Relaxed structures from a DFT study of these cases:
- C on O's site with added H near the interface of amorphous SiO2 on amorphous InGaZnO4 (model 2)
- C on O's site near the interface of amorphous SiO2 on amorphous InGaZnO4 (model 2)

They can include metastable forms and reference structures, such as a clean host or a free molecule. Learned potentials proposed many of the starting structures, and made any amorphous part.

A periodic cell (CGa20HIn20O149Si35Zn20, charge +2, net moment 1 μB), relaxed in r2SCAN:
246
Lattice="11 0 0 0 11 0 0 0 26.7144" pbc="T T T"
In 10.99 9.006 0.035
In 8.434 5.822 0.125
Zn 9.028 1.131 0.23
O 6.995 1.464 0.152
O 3.513 9.01 0.156
Zn 10.738 3.492 0.596
O 7.243 3.967 0.551
O 6.714 6.919 0.757
Zn 5.887 0.185 0.947
O 6.765 9.482 0.912
O 9.736 10.503 0.98
Ga 2.544 10.476 1.096
Zn 2.661 7.519 1.232
O 9.715 7.743 1.241
Zn 2.374 2.503 1.718
O 3.954 6.2 1.707
O 4.232 0.012 1.781
O 9.573 2.382 1.813
O 1.435 9.136 1.817
O 1.045 4.041 2.001
O 9.1 5.296 2.107
O 1.625 0.805 2.154
In 8.476 9.173 2.227
Zn 10.716 6.54 2.338
Zn 10.572 0.661 2.429
In 7.895 3.411 2.557
In 5.723 6.626 2.591
O 3.492 3.256 3.041
O 1.483 6.795 2.973
In 2.827 5.193 3.176
O 6.616 1.953 3.329
Ga 4.575 10.21 3.436
O 7.471 7.603 3.462
O 8.953 10.734 3.525
O 6.758 5.035 3.649
Ga 1.641 8.559 3.629
In 0.038 3.517 3.729
O 3.545 8.704 3.724
Ga 8.502 5.952 3.827
O 6.367 10.127 3.782
Zn 4.842 2.334 4.012
Zn 1.93 0.771 4.228
O 0.165 1.567 4.265
Ga 7.387 0.608 4.359
O 9.149 4.021 4.377
O 4.442 6.202 4.445
O 10.058 6.742 4.417
O 3.869 0.572 4.463
O 0.943 9.953 4.646
Zn 10.1 0.008 5.135
O 1.532 4.576 5.073
Zn 6.903 8.636 5.129
Ga 5.757 5.109 5.33
Ga 3.732 7.664 5.462
O 8.621 1.252 5.615
O 4.61 3.583 5.628
O 1.803 7.726 5.588
In 0.288 6.262 6.032
O 5.03 8.959 5.997
Ga 2.78 3.53 6.072
O 6.15 0.945 6.219
O 6.674 6.718 6.166
O 8.321 9.515 6.151
O 2.39 1.716 6.264
In 9.005 3.154 6.337
O 7.076 4.215 6.415
In 4.299 0.038 6.48
Ga 1.127 9.406 6.492
O 10.969 10.869 6.937
O 9.612 5.22 7.01
O 3.959 6.631 7.077
Zn 7.803 0.318 7.238
Zn 6.093 2.685 7.198
Ga 7.812 5.775 7.299
O 2.708 9.88 7.294
Ga 0.9 1.382 7.356
O 10.85 2.875 7.357
Zn 5.561 7.694 7.503
O 10.947 8.305 7.595
Ga 9.135 8.841 7.61
O 2.753 4 7.854
O 7.981 2.2 8.09
Ga 2.951 5.798 8.325
O 1.075 6.046 8.25
Zn 10.956 4.447 8.423
O 8.475 7.293 8.353
O 4.485 0.613 8.593
Zn 3.332 2.414 8.845
O 8.343 10.083 8.815
O 1.692 1.282 9.037
O 5.374 3.145 8.954
O 7.129 5.345 9.061
O 5.425 8.671 9.079
In 3.598 9.72 9.171
Ga 0.634 7.684 9.325
Ga 8.624 2.663 9.716
O 2.493 7.873 9.702
Ga 8.691 6.141 9.841
O 9.496 4.351 9.941
Ga 5.6 4.724 9.879
O 4.02 5.723 9.865
O 10.003 1.514 10.084
Zn 9.731 10.63 10.091
In 5.42 1.448 10.324
In 7.001 9.072 10.299
Ga 0.746 1.946 10.427
O 0.089 9.251 10.421
O 10.492 6.706 10.548
O 1.219 3.723 10.776
O 3.721 2.536 10.858
O 7.404 2.18 11.065
O 7.925 7.262 11.12
O 3.407 10.49 11.08
Ga 3.576 7.119 11.179
O 6.014 10.707 11.329
Zn 10.832 4.895 11.412
O 8.614 9.871 11.609
Ga 2.881 3.882 11.659
O 5.855 4.82 11.722
In 1.535 9.983 11.734
O 5.214 7.919 11.906
O 0.869 0.995 11.998
In 9.665 8.108 12.185
O 2.889 5.661 12.271
O 2.624 8.209 12.449
In 7.536 0.461 12.539
Zn 7.062 3.521 12.531
In 6.684 6.531 12.685
In 4.399 9.746 12.792
O 8.26 4.952 13.085
O 10.57 3.673 13.186
O 10.584 6.219 13.261
Zn 1.361 7.079 13.398
O 0.269 9 13.435
O 6.203 2.093 13.471
O 2.719 3.379 13.495
In 0.968 2.181 13.618
O 8.176 7.757 13.78
O 2.423 10.547 13.796
O 8.984 0.856 13.879
Si 9.712 4.909 13.854
O 5.755 10.691 14.148
In 3.546 5.149 14.229
O 5.385 6.21 14.416
Si 1.149 9.891 14.524
Si 5.732 1.213 14.742
O 0.173 0.115 15.017
Si 9.519 0.113 15.178
O 2.213 6.511 15.156
O 4.233 1.581 15.29
Si 8.238 8.184 15.344
O 8.91 9.648 15.455
O 1.631 2.361 15.647
O 8.556 3.471 15.614
O 4.116 8.24 15.576
C 9.376 4.596 15.674
Si 5.379 7.223 15.723
O 1.535 8.973 15.79
O 6.699 8.101 15.876
O 6.759 1.529 15.975
Si 2.614 7.812 16.084
Si 3.241 2.454 16.159
O 3.797 4.031 16.194
H 1.087 1.828 16.257
O 9.084 7.204 16.306
O 9.302 1.053 16.479
Si 8.138 2.169 16.541
O 5.092 6.212 16.953
Si 9.255 5.803 17.117
Si 4.597 4.783 17.495
O 3.048 1.977 17.653
O 2.673 7.57 17.655
O 5.819 3.86 17.936
O 7.956 5.326 17.976
O 8.068 2.656 18.068
O 10.434 6.067 18.196
O 0.72 0.85 18.415
Si 7.307 3.975 18.604
O 3.568 4.918 18.696
Si 1.991 1.811 18.873
Si 2.549 7.955 19.227
O 9.852 9.808 19.245
O 1.387 3.236 19.301
O 2.958 9.491 19.491
Si 10.817 0.092 19.579
Si 10.799 6.551 19.716
O 1.056 7.559 19.656
O 2.91 1.109 19.986
O 3.554 7.084 20.121
O 7.327 3.947 20.199
Si 3.745 5.496 20.225
O 9.883 1.175 20.353
O 9.648 7.454 20.424
O 0.117 5.191 20.554
Si 9.257 9.019 20.595
O 0.944 10.582 20.633
Si 2.545 10.638 20.568
Si 1.229 4.021 20.724
O 5.221 5.291 20.753
O 7.666 9.082 20.946
O 2.635 4.737 21.103
Si 6.435 4.497 21.443
Si 9.352 0.617 21.799
O 0.947 2.859 21.803
O 9.8 10.008 21.815
O 7.732 0.563 21.883
O 3.162 10.528 22.019
Si 7.205 10.034 22.214
O 5.803 3.264 22.263
O 7.272 5.511 22.334
O 5.614 9.886 22.309
O 10.006 1.52 22.959
Si 4.387 10.617 23.053
Si 0.432 2.256 23.209
O 4.885 1.1 23.436
O 9.586 4.997 23.423
O 8.797 7.425 23.376
Si 5.286 2.64 23.644
Si 8.239 5.907 23.567
O 7.823 9.758 23.694
O 1.367 1.208 24.036
O 3.925 3.36 24.206
O 0.445 3.475 24.247
O 0.922 5.998 24.281
Si 8.851 8.698 24.38
O 3.87 9.902 24.392
Si 10.754 4.894 24.511
O 6.451 2.864 24.761
O 3.2 7.328 24.804
O 10.296 9.198 24.821
O 7.56 5.676 24.982
Si 2.038 6.358 25.395
O 5.567 8.3 25.447
Si 3.986 8.634 25.375
Si 1.205 1.241 25.665
Si 3.45 3.516 25.74
O 8.145 8.238 25.795
O 2.727 4.946 25.939
O 10.234 4.905 26.067
O 10.785 1.805 26.206
O 2.379 2.337 26.272
O 1.532 10.778 26.262
Si 6.371 2.93 26.383
Si 6.72 8.255 26.545
O 1.288 7.135 26.602
O 4.757 3.179 26.69

A periodic cell (CGa20HIn20O149Si35Zn20, charge +2, net moment 1 μB), relaxed in r2SCAN:
246
Lattice="11 0 0 0 11 0 0 0 26.7144" pbc="T T T"
In 10.986 9.025 0.043
In 8.421 5.823 0.12
Zn 9.033 1.168 0.246
O 7.005 1.477 0.183
O 3.519 9.011 0.152
Zn 10.755 3.523 0.608
O 7.255 3.971 0.571
O 6.694 6.913 0.759
Zn 5.884 0.175 0.915
O 6.765 9.48 0.912
O 9.735 10.538 0.993
Ga 2.557 10.476 1.085
Zn 2.663 7.515 1.218
O 9.726 7.796 1.279
Zn 2.387 2.522 1.714
O 3.954 6.208 1.728
O 4.239 0.026 1.776
O 1.457 9.142 1.82
O 9.604 2.418 1.856
O 1.064 4.056 2.012
O 1.631 0.817 2.139
O 9.108 5.334 2.117
In 8.478 9.229 2.242
Zn 10.586 0.687 2.433
Zn 10.717 6.58 2.356
In 7.922 3.451 2.586
In 5.724 6.657 2.603
O 1.488 6.806 2.981
O 3.471 3.255 3.087
In 2.827 5.206 3.193
O 6.644 2.014 3.382
Ga 4.607 10.233 3.431
O 7.478 7.646 3.45
O 8.973 10.799 3.547
Ga 1.682 8.56 3.624
In 0.055 3.527 3.741
O 6.78 5.076 3.656
O 3.587 8.718 3.726
Ga 8.517 6.001 3.839
O 6.4 10.188 3.78
Zn 4.863 2.367 4.019
Zn 1.97 0.753 4.162
O 0.245 1.59 4.317
Ga 7.411 0.672 4.418
O 9.188 4.074 4.413
O 3.888 0.59 4.465
O 4.458 6.221 4.469
O 10.061 6.795 4.453
O 0.987 9.957 4.634
Zn 10.121 0.054 5.139
O 1.546 4.597 5.093
Zn 6.94 8.69 5.106
Ga 5.791 5.144 5.336
Ga 3.77 7.687 5.481
O 4.643 3.619 5.644
O 1.85 7.72 5.605
O 8.678 1.341 5.659
O 5.061 8.998 5.995
Ga 2.822 3.577 6.056
In 0.256 6.298 6.093
O 6.74 6.78 6.128
O 8.338 9.578 6.139
O 6.199 0.973 6.223
O 2.522 1.759 6.377
In 9.08 3.253 6.413
O 7.097 4.267 6.42
In 4.331 0.06 6.477
Ga 1.162 9.398 6.467
O 10.996 10.858 6.92
O 9.617 5.274 7.106
O 4.072 6.661 7.118
Zn 6.16 2.72 7.195
Zn 7.869 0.416 7.268
Ga 0.946 1.352 7.32
O 10.953 2.896 7.346
Ga 7.842 5.838 7.288
O 2.728 9.882 7.3
Zn 5.671 7.762 7.482
O 10.945 8.291 7.532
Ga 9.161 8.899 7.586
O 2.744 4.098 7.859
O 8.048 2.318 8.14
O 1.135 6.122 8.236
Zn 0.739 4.227 8.405
Ga 3.016 5.964 8.386
O 8.44 7.404 8.406
O 4.527 0.58 8.581
Zn 3.375 2.375 8.719
O 8.404 10.17 8.794
O 5.407 3.116 8.942
O 1.69 1.304 9.016
O 7.081 5.448 9.019
O 5.467 8.667 9.092
In 3.631 9.703 9.17
Ga 0.641 7.735 9.298
O 2.575 7.785 9.657
Ga 8.581 2.72 9.826
Ga 5.632 4.696 9.838
Ga 8.672 6.176 9.849
O 3.933 5.539 10.005
O 9.997 1.594 10.107
Zn 9.81 10.684 10.071
In 7.1 9.092 10.225
O 0.268 9.389 10.22
In 5.328 1.386 10.378
Ga 0.758 2.005 10.397
O 1.214 3.854 10.459
O 9.17 4.427 10.481
O 10.494 6.794 10.537
O 3.636 2.543 10.716
O 7.319 2.118 11.092
O 3.443 10.536 11.062
Ga 3.5 7.155 11.245
O 7.887 7.254 11.159
O 6.039 10.628 11.339
Ga 2.953 4.071 11.394
Zn 10.943 4.986 11.376
O 8.698 9.85 11.572
O 5.9 4.823 11.699
In 1.53 10.084 11.719
O 5.132 7.893 11.902
O 0.884 1.083 11.956
H 8.674 4.59 11.991
O 2.663 5.771 12.265
In 9.606 8.063 12.276
In 7.527 0.404 12.548
O 2.617 8.339 12.467
Zn 6.821 3.411 12.574
In 6.561 6.573 12.671
In 4.381 9.743 12.796
O 8.415 4.692 12.974
O 10.864 3.708 13.144
O 2.978 3.389 13.169
O 10.556 6.221 13.277
Zn 1.369 7.113 13.398
O 0.24 8.997 13.374
O 6.09 1.966 13.462
In 1.308 2.118 13.628
O 8.097 7.62 13.791
O 2.289 10.673 13.781
O 8.894 0.831 13.921
Si 9.902 4.795 13.867
In 3.445 5.049 14.244
O 5.68 10.613 14.206
O 5.323 6.146 14.398
Si 1.069 9.902 14.515
Si 5.628 1.148 14.787
O 0.071 0.036 15.071
O 2.172 6.47 15.146
Si 9.445 0.06 15.203
O 4.142 1.528 15.3
Si 8.184 8.102 15.351
O 8.835 9.568 15.373
O 1.679 2.659 15.501
O 8.561 3.395 15.59
C 9.373 4.518 15.646
O 4.084 8.185 15.556
Si 5.332 7.155 15.719
O 1.524 8.93 15.71
O 6.654 8.028 15.878
O 6.673 1.544 15.978
Si 3.122 2.457 16.131
Si 2.582 7.775 16.071
O 3.863 3.993 16.18
O 9.071 7.139 16.282
O 9.155 0.928 16.529
Si 8.079 2.118 16.552
O 5.074 6.175 16.967
Si 9.254 5.741 17.099
Si 4.584 4.732 17.494
O 2.967 1.956 17.625
O 2.623 7.568 17.645
O 7.946 5.283 17.944
O 5.803 3.838 17.989
O 8.044 2.632 18.069
O 10.417 6.028 18.186
O 0.628 0.774 18.425
Si 7.297 3.953 18.616
O 3.532 4.874 18.677
Si 1.886 1.769 18.804
Si 2.513 7.925 19.23
O 1.287 3.19 19.275
O 9.79 9.756 19.283
O 2.927 9.453 19.516
Si 10.767 0.036 19.603
Si 10.764 6.51 19.716
O 1.019 7.52 19.656
O 2.812 1.088 19.942
O 3.518 7.032 20.104
O 7.341 3.96 20.213
Si 3.704 5.442 20.205
O 9.842 1.12 20.392
O 9.609 7.4 20.436
O 0.073 5.152 20.557
Si 9.214 8.964 20.63
Si 2.493 10.628 20.558
Si 1.178 3.968 20.696
O 0.895 10.515 20.657
O 5.177 5.237 20.756
O 7.625 9.027 20.99
O 2.589 4.679 21.073
Si 6.419 4.489 21.445
Si 9.325 0.565 21.837
O 0.901 2.824 21.8
O 7.703 0.521 21.923
O 9.756 9.95 21.859
O 3.14 10.572 22.007
Si 7.168 9.996 22.244
O 5.828 3.244 22.279
O 7.236 5.524 22.339
O 5.576 9.865 22.325
O 9.985 1.47 22.996
Si 4.355 10.622 23.048
Si 0.403 2.234 23.211
O 9.559 4.983 23.427
O 8.797 7.41 23.395
O 4.88 1.09 23.465
Si 8.214 5.899 23.568
Si 5.296 2.629 23.656
O 7.773 9.721 23.733
O 1.358 1.208 24.051
O 3.94 3.364 24.217
O 0.414 3.461 24.246
O 0.911 5.986 24.284
Si 8.838 8.685 24.394
O 3.832 9.894 24.383
Si 10.735 4.885 24.505
O 6.455 2.851 24.783
O 3.197 7.317 24.811
O 10.274 9.21 24.838
O 7.534 5.663 24.985
Si 2.026 6.353 25.395
O 5.566 8.313 25.445
Si 3.98 8.632 25.366
Si 1.204 1.251 25.675
Si 3.457 3.522 25.745
O 8.149 8.201 25.816
O 2.719 4.944 25.947
O 10.221 4.91 26.068
O 10.796 1.825 26.239
O 2.391 2.337 26.281
O 1.524 10.782 26.27
Si 6.375 2.939 26.402
Si 6.714 8.249 26.549
O 1.28 7.137 26.602
O 4.761 3.194 26.709

A periodic cell (CGa20HIn20O149Si35Zn20, charge +2, net moment 1 μB), relaxed in r2SCAN:
246
Lattice="11 0 0 0 11 0 0 0 26.7144" pbc="T T T"
In 10.986 9.005 0.034
In 8.432 5.841 0.138
O 3.499 9.007 0.14
Zn 9.031 1.136 0.232
O 7.003 1.478 0.172
Zn 10.743 3.5 0.584
O 7.235 3.979 0.57
O 6.689 6.923 0.765
Zn 5.885 0.193 0.936
O 6.749 9.485 0.92
O 9.732 10.505 0.986
Ga 2.543 10.468 1.087
Zn 2.659 7.509 1.219
O 9.709 7.745 1.246
Zn 2.376 2.494 1.71
O 3.941 6.191 1.726
O 4.233 0.003 1.777
O 9.591 2.395 1.837
O 1.445 9.125 1.82
O 1.054 4.035 1.992
O 9.101 5.3 2.118
O 1.63 0.794 2.156
In 8.463 9.175 2.224
Zn 10.579 0.649 2.425
Zn 10.707 6.554 2.353
In 7.891 3.409 2.559
In 5.71 6.624 2.603
O 1.473 6.788 2.987
O 3.467 3.231 3.071
In 2.807 5.177 3.179
O 6.621 1.945 3.337
Ga 4.581 10.194 3.425
O 7.464 7.597 3.46
O 8.951 10.727 3.53
Ga 1.67 8.547 3.627
In 0.012 3.49 3.692
O 6.751 5.028 3.652
O 3.57 8.679 3.733
Ga 8.496 5.951 3.832
O 6.368 10.118 3.797
Zn 4.846 2.316 4.005
Zn 1.939 0.76 4.225
O 0.171 1.552 4.266
Ga 7.389 0.602 4.373
O 9.146 4.027 4.385
O 10.044 6.753 4.434
O 3.879 0.55 4.466
O 4.427 6.171 4.479
O 0.968 9.933 4.65
O 1.517 4.557 5.059
Zn 6.912 8.626 5.131
Zn 10.104 10.998 5.126
Ga 5.76 5.081 5.332
Ga 3.742 7.628 5.5
O 8.634 1.258 5.617
O 4.617 3.551 5.631
O 1.827 7.698 5.608
Ga 2.772 3.494 6.028
In 0.291 6.247 6.024
O 5.036 8.925 6.018
O 6.681 6.711 6.15
O 6.168 0.924 6.223
O 8.321 9.517 6.153
O 2.379 1.684 6.266
In 9.017 3.16 6.343
O 7.081 4.21 6.427
Ga 1.146 9.396 6.49
In 4.32 10.995 6.47
O 10.96 10.847 6.927
O 9.622 5.226 7.027
Zn 7.831 0.33 7.242
Zn 6.112 2.662 7.199
O 3.983 6.61 7.163
Ga 7.825 5.787 7.283
O 2.721 9.852 7.313
Ga 0.873 1.371 7.355
O 10.853 2.884 7.362
Zn 5.602 7.679 7.522
O 10.97 8.289 7.58
Ga 9.172 8.86 7.597
O 2.739 3.95 7.814
O 8.021 2.21 8.106
Ga 2.936 5.716 8.33
O 1.089 6.048 8.283
O 8.478 7.322 8.339
Zn 10.965 4.439 8.457
O 4.498 0.591 8.572
Zn 3.311 2.322 8.742
O 8.405 10.112 8.811
O 5.402 3.122 8.949
O 1.636 1.252 9.036
O 7.075 5.43 9.039
O 5.463 8.681 9.084
In 3.63 9.713 9.187
Ga 0.662 7.711 9.316
Ga 8.63 2.685 9.745
Ga 5.61 4.701 9.847
Ga 8.677 6.177 9.83
O 2.526 7.888 9.778
O 9.469 4.408 9.958
O 3.856 5.499 9.992
Zn 9.793 10.694 10.078
O 10.027 1.584 10.191
In 7.066 9.106 10.264
In 5.358 1.438 10.354
O 0.16 9.319 10.35
Ga 0.803 2.016 10.464
O 10.485 6.794 10.538
O 3.596 2.489 10.719
O 1.222 3.828 10.701
O 7.374 2.197 11.059
O 7.92 7.286 11.118
O 3.472 10.535 11.102
Ga 3.526 7.163 11.266
O 6.063 10.698 11.334
Ga 3.009 4.105 11.366
Zn 10.881 4.995 11.389
O 8.669 9.905 11.598
O 5.805 4.833 11.685
In 1.571 10 11.701
O 5.218 7.87 11.873
O 0.982 1.036 12.002
In 9.667 8.127 12.177
O 2.693 5.792 12.307
In 7.578 0.496 12.533
Zn 6.947 3.518 12.534
O 2.71 8.348 12.555
In 6.683 6.52 12.684
In 4.494 9.706 12.773
O 3.282 3.412 13.119
O 8.172 4.933 13.089
O 10.376 3.508 13.223
O 10.618 6.031 13.179
H 9.938 2.643 13.376
Zn 1.4 7.06 13.42
O 0.304 8.946 13.4
O 6.202 2.038 13.456
In 2.047 1.784 13.552
O 8.242 7.698 13.764
O 9.024 0.973 13.862
Si 9.623 4.866 13.852
O 2.355 10.653 13.85
In 3.546 5.091 14.229
O 5.727 10.681 14.181
O 5.373 6.209 14.395
Si 1.093 9.871 14.549
Si 5.7 1.214 14.763
O 0.117 0.011 15.095
Si 9.505 0.164 15.17
O 4.186 1.603 15.245
O 2.235 6.468 15.164
O 1.81 2.736 15.319
Si 8.242 8.205 15.313
O 8.809 9.709 15.326
O 8.509 3.505 15.639
O 4.121 8.221 15.584
C 9.319 4.639 15.678
Si 5.389 7.211 15.71
O 1.556 8.915 15.745
O 6.698 8.11 15.798
O 6.704 1.585 15.995
Si 3.176 2.551 16.112
Si 2.631 7.772 16.093
O 3.942 4.055 16.196
O 9.091 7.268 16.319
O 9.216 1.046 16.485
Si 8.101 2.196 16.57
O 5.168 6.235 16.975
Si 9.255 5.851 17.122
Si 4.654 4.804 17.509
O 2.938 2 17.571
O 2.668 7.564 17.668
O 5.855 3.895 18.021
O 7.984 5.366 18.015
O 8.084 2.685 18.097
O 10.451 6.107 18.183
O 0.629 0.806 18.407
Si 7.348 4.011 18.652
O 3.574 4.933 18.669
Si 1.887 1.8 18.777
Si 2.547 7.948 19.245
O 1.3 3.22 19.262
O 9.805 9.78 19.274
O 2.96 9.48 19.511
Si 10.778 0.064 19.591
Si 10.795 6.552 19.721
O 1.052 7.561 19.678
O 2.835 1.115 19.892
O 3.544 7.062 20.138
O 7.381 3.984 20.25
Si 3.729 5.47 20.21
O 9.85 1.146 20.378
O 9.636 7.431 20.448
O 0.097 5.183 20.548
Si 2.516 10.666 20.535
Si 9.231 8.992 20.625
O 0.918 10.554 20.637
Si 1.195 3.992 20.687
O 5.2 5.248 20.756
O 7.641 9.049 20.98
O 2.612 4.693 21.061
Si 6.428 4.497 21.463
Si 9.329 0.592 21.822
O 0.915 2.847 21.791
O 9.772 9.982 21.849
O 7.707 0.542 21.907
O 3.158 10.63 21.986
Si 7.175 10.016 22.231
O 5.822 3.243 22.275
O 5.583 9.876 22.312
O 7.215 5.535 22.377
O 9.986 1.499 22.979
Si 4.362 10.631 23.041
Si 0.411 2.248 23.199
O 9.551 4.992 23.431
O 8.789 7.423 23.401
O 4.9 1.086 23.486
Si 8.212 5.912 23.587
Si 5.297 2.632 23.656
O 7.782 9.745 23.72
O 1.356 1.21 24.036
O 3.933 3.357 24.211
O 0.418 3.468 24.241
O 0.905 5.99 24.28
Si 8.83 8.702 24.394
O 3.818 9.882 24.356
Si 10.732 4.888 24.504
O 6.457 2.873 24.777
O 3.194 7.31 24.804
O 10.273 9.214 24.834
O 7.543 5.684 25.01
Si 2.025 6.347 25.39
O 5.555 8.319 25.442
Si 3.968 8.632 25.355
Si 1.198 1.24 25.66
Si 3.448 3.512 25.74
O 8.133 8.238 25.816
O 2.714 4.936 25.94
O 10.221 4.907 26.067
O 10.784 1.807 26.217
O 2.379 2.329 26.272
O 1.519 10.776 26.264
Si 6.369 2.942 26.396
Si 6.699 8.258 26.549
O 1.279 7.129 26.6
O 4.752 3.179 26.701

A periodic cell (CGa20HIn20O149Si35Zn20, charge +2, net moment 1 μB), relaxed in r2SCAN:
246
Lattice="11 0 0 0 11 0 0 0 26.7144" pbc="T T T"
In 10.988 9 0.023
In 8.438 5.837 0.131
O 3.498 8.991 0.133
Zn 9.04 1.132 0.226
O 7.012 1.474 0.161
Zn 10.757 3.497 0.571
O 7.241 3.973 0.564
O 6.694 6.915 0.766
Zn 5.896 0.189 0.927
O 6.752 9.476 0.911
O 9.738 10.5 0.978
Ga 2.553 10.455 1.08
Zn 2.661 7.496 1.21
O 9.714 7.74 1.236
Zn 2.395 2.485 1.706
O 3.952 6.189 1.729
O 9.609 2.392 1.833
O 1.451 9.116 1.815
O 4.246 10.981 1.768
O 1.073 4.027 1.978
O 1.647 0.785 2.146
O 9.113 5.294 2.107
In 8.465 9.167 2.217
Zn 10.718 6.554 2.344
Zn 10.592 0.634 2.418
In 7.904 3.405 2.55
In 5.722 6.62 2.61
O 1.483 6.782 2.987
O 3.479 3.223 3.077
In 2.82 5.171 3.173
O 6.638 1.936 3.318
Ga 4.603 10.176 3.417
O 7.479 7.589 3.46
O 8.963 10.714 3.521
Ga 1.679 8.541 3.622
In 0.022 3.465 3.667
O 6.769 5.024 3.655
O 3.578 8.67 3.74
Ga 8.514 5.944 3.824
O 6.39 10.103 3.788
Zn 4.868 2.308 3.997
Zn 1.961 0.748 4.217
O 0.188 1.533 4.253
O 3.906 0.54 4.45
Ga 7.402 0.598 4.366
O 9.166 4.019 4.371
O 10.059 6.752 4.421
O 4.449 6.168 4.49
O 0.988 9.918 4.655
O 1.538 4.552 5.039
Zn 6.946 8.618 5.139
Zn 10.118 10.968 5.112
Ga 5.793 5.089 5.343
Ga 3.756 7.629 5.505
O 8.662 1.249 5.601
O 4.657 3.547 5.629
O 1.829 7.682 5.627
Ga 2.806 3.501 6.002
In 0.313 6.211 5.994
O 5.064 8.92 6.009
O 6.2 0.918 6.189
O 2.405 1.695 6.216
O 6.715 6.724 6.174
O 8.374 9.491 6.16
In 9.041 3.151 6.331
O 7.116 4.224 6.437
Ga 1.166 9.38 6.507
In 4.359 10.99 6.451
O 10.979 10.841 6.907
O 9.665 5.208 7.002
Zn 7.858 0.313 7.223
Zn 6.129 2.663 7.187
O 3.993 6.623 7.171
Ga 0.904 1.364 7.297
O 10.89 2.879 7.332
Ga 7.871 5.795 7.295
O 2.756 9.861 7.282
Zn 5.61 7.684 7.535
Ga 9.221 8.859 7.623
O 0.028 8.341 7.693
O 2.764 3.968 7.785
O 8.004 2.194 8.07
Ga 2.951 5.725 8.339
O 1.103 6.059 8.339
Zn 0.027 4.42 8.448
O 8.609 7.282 8.354
O 4.532 0.639 8.546
Zn 3.344 2.353 8.72
O 8.401 10.098 8.809
O 1.701 1.205 8.968
O 5.464 3.16 8.953
O 7.051 5.524 9.043
O 5.443 8.728 9.071
In 3.609 9.778 9.173
Ga 0.669 7.673 9.414
Ga 8.6 2.672 9.709
O 2.525 7.942 9.806
O 9.423 4.4 9.904
Ga 5.627 4.732 9.871
Ga 8.678 6.178 9.869
O 10.042 1.589 10
O 3.876 5.53 10.007
Zn 9.774 10.713 10.082
Ga 0.808 2.017 10.317
In 7.028 9.148 10.272
In 5.36 1.496 10.356
O 1.227 3.838 10.472
O 0.091 9.27 10.509
O 3.623 2.579 10.691
O 10.54 6.699 10.743
O 7.406 2.21 11.082
O 7.957 7.351 11.112
O 3.439 10.617 11.063
Ga 2.932 4.149 11.334
Ga 3.552 7.234 11.261
O 6.03 10.754 11.329
Zn 10.8 4.797 11.352
O 8.614 9.993 11.58
O 5.916 4.861 11.705
In 1.565 10.124 11.763
O 0.838 1.114 11.9
O 5.253 7.921 11.854
In 9.688 8.276 12.135
O 2.671 5.886 12.283
In 7.525 0.524 12.589
Zn 7.078 3.553 12.568
O 2.77 8.466 12.569
In 6.725 6.562 12.678
In 4.498 9.798 12.725
O 2.989 3.474 13.107
O 10.783 3.824 13.069
O 8.374 4.941 13.082
Zn 1.511 7.199 13.433
In 1.398 2.127 13.544
O 6.209 2.129 13.5
O 0.295 8.973 13.465
O 8.214 7.792 13.731
O 2.183 10.85 13.796
Si 9.774 4.766 13.931
O 10.62 6.273 13.881
O 8.909 0.781 14.005
O 5.716 10.738 14.143
In 3.525 5.098 14.202
O 5.383 6.193 14.373
Si 1.076 9.968 14.581
H 10.36 6.767 14.685
Si 5.645 1.262 14.76
O 0.054 0.013 15.232
O 4.131 1.631 15.205
O 2.3 6.54 15.165
Si 9.438 0.057 15.319
Si 8.26 8.112 15.33
O 1.667 2.737 15.418
O 8.468 3.344 15.649
O 4.207 8.253 15.598
O 8.876 9.559 15.55
C 9.364 4.394 15.706
Si 5.4 7.159 15.716
O 1.662 9.009 15.727
O 6.761 7.963 15.892
O 6.606 1.537 16.047
Si 3.098 2.517 16.075
O 9.183 7.037 16.136
Si 2.702 7.842 16.092
O 3.85 4.04 16.173
O 9.097 0.918 16.635
Si 8.011 2.094 16.634
O 5.101 6.183 16.956
Si 9.258 5.682 17.091
O 2.922 1.964 17.549
Si 4.567 4.764 17.495
O 2.7 7.609 17.662
O 7.915 5.311 17.922
O 5.768 3.863 18.026
O 7.994 2.646 18.138
O 10.395 6.025 18.183
O 0.614 0.779 18.404
Si 7.266 3.993 18.636
O 3.51 4.929 18.671
Si 1.874 1.777 18.759
O 1.281 3.197 19.247
Si 2.519 7.945 19.242
O 9.8 9.754 19.276
O 2.931 9.47 19.54
Si 10.761 0.047 19.591
O 1.009 7.536 19.605
Si 10.765 6.515 19.705
O 2.821 1.106 19.886
O 7.345 4.036 20.229
Si 3.685 5.456 20.215
O 3.481 7.046 20.157
O 9.822 1.123 20.373
O 9.615 7.402 20.436
O 0.086 5.161 20.545
Si 2.495 10.668 20.548
Si 9.217 8.966 20.621
Si 1.174 3.959 20.677
O 0.897 10.559 20.653
O 5.157 5.253 20.765
O 7.625 9.025 20.975
O 2.587 4.655 21.07
Si 6.4 4.516 21.459
Si 9.312 0.567 21.819
O 0.887 2.81 21.774
O 9.754 9.955 21.848
O 7.691 0.52 21.904
O 3.144 10.644 21.998
Si 7.158 9.994 22.225
O 5.822 3.244 22.265
O 5.566 9.86 22.301
O 7.192 5.546 22.378
O 9.973 1.468 22.98
Si 4.358 10.627 23.039
Si 0.395 2.223 23.19
O 9.539 4.982 23.419
O 8.793 7.414 23.397
O 4.912 1.078 23.481
Si 5.303 2.627 23.647
Si 8.204 5.908 23.582
O 7.762 9.724 23.715
O 1.351 1.197 24.029
O 3.938 3.349 24.202
O 0.406 3.454 24.221
O 0.902 5.976 24.269
Si 8.825 8.694 24.388
O 3.823 9.877 24.358
Si 10.725 4.875 24.488
O 6.463 2.871 24.769
O 3.188 7.302 24.792
O 10.265 9.216 24.826
O 7.54 5.678 25.007
Si 3.968 8.619 25.348
Si 2.022 6.336 25.379
O 5.553 8.299 25.439
Si 1.203 1.229 25.654
Si 3.452 3.503 25.73
O 8.133 8.225 25.811
O 2.716 4.927 25.93
O 10.219 4.894 26.053
O 10.791 1.8 26.211
O 2.386 2.318 26.262
O 1.523 10.765 26.258
Si 6.376 2.938 26.387
Si 6.699 8.245 26.545
O 1.279 7.116 26.592
O 4.757 3.173 26.693
